Relaxed crystal structures

Cs2AgNbSe4 (Fddd), relaxed in r2SCAN:
{"group": "Fddd", "origin": 2, "cell": {"a": 6.093, "b": 14.724, "c": 25.587}, "sites": [["Nb", "8a", 0.125, 0.125, 0.125], ["Ag", "8b", 0.125, 0.125, 0.625], ["Cs", "16g", 0.125, 0.125, 0.4477], ["Se", "32h", 0.9034, 0.223, 0.1799]]}

Cs3AgSe2 (R-3c), relaxed in r2SCAN:
{"group": "R-3c", "cell": {"a": 9.806, "c": 19.523}, "sites": [["Ag", "6b", 0, 0, 0], ["Se", "12c", 0, 0, 0.1259], ["Cs", "18e", 0.2811, 0, 0.25]]}

Cs3AgSe (Pnma), relaxed in r2SCAN:
{"group": "Pnma", "cell": {"a": 9.698, "b": 12.886, "c": 9.119}, "sites": [["Ag", "4c", 0.0811, 0.25, 0.9709], ["Se", "4b", 0, 0, 0.5], ["Cs", "4c", 0.4353, 0.25, 0.1375], ["Cs", "8d", 0.305, 0.0685, 0.6903]]}

Cs3AgTeSe (R3c), relaxed in r2SCAN:
{"group": "R3c", "cell": {"a": 10.089, "c": 20.112}, "sites": [["Ag", "6a", 0, 0, 0], ["Se", "6a", 0, 0, 0.1227], ["Te", "6a", 0, 0, 0.3699], ["Cs", "18b", 0.2718, -0.0195, 0.2375]]}

Cs5AgTe2Se (Cccm), relaxed in r2SCAN:
{"group": "Cccm", "cell": {"a": 8.316, "b": 24.661, "c": 9.235}, "sites": [["Ag", "4c", 0, 0, 0], ["Cs", "4b", 0, 0.5, 0.25], ["Cs", "8h", 0, 0.1639, 0.25], ["Cs", "8h", 0, 0.3312, 0.25], ["Te", "8l", 0.2306, 0.0768, 0], ["Se", "4f", 0.25, 0.75, 0]]}

Cs3AgSe2 (Ibam), relaxed in r2SCAN:
{"group": "Ibam", "cell": {"a": 7.949, "b": 14.635, "c": 9.465}, "sites": [["Ag", "4c", 0, 0, 0], ["Cs", "4b", 0.5, 0, 0.25], ["Cs", "8g", 0, 0.2302, 0.25], ["Se", "8j", 0.2364, 0.1139, 0]]}

Cs4AgBiSe (R3m), relaxed in r2SCAN:
{"group": "R3m", "cell": {"a": 6.351, "c": 30.548}, "sites": [["Ag", "3a", 0, 0, 0], ["Bi", "3a", 0, 0, 0.0881], ["Se", "3a", 0, 0, 0.9174], ["Cs", "3a", 0, 0, 0.2131], ["Cs", "3a", 0, 0, 0.7993], ["Cs", "3a", 0, 0, 0.3799], ["Cs", "3a", 0, 0, 0.6317]]}

Ag2Se (Fd-3m), relaxed in r2SCAN:
{"group": "Fd-3m", "origin": 2, "cell": {"a": 11.352}, "sites": [["Se", "8a", 0.125, 0.125, 0.125], ["Ag", "16c", 0, 0, 0]]}
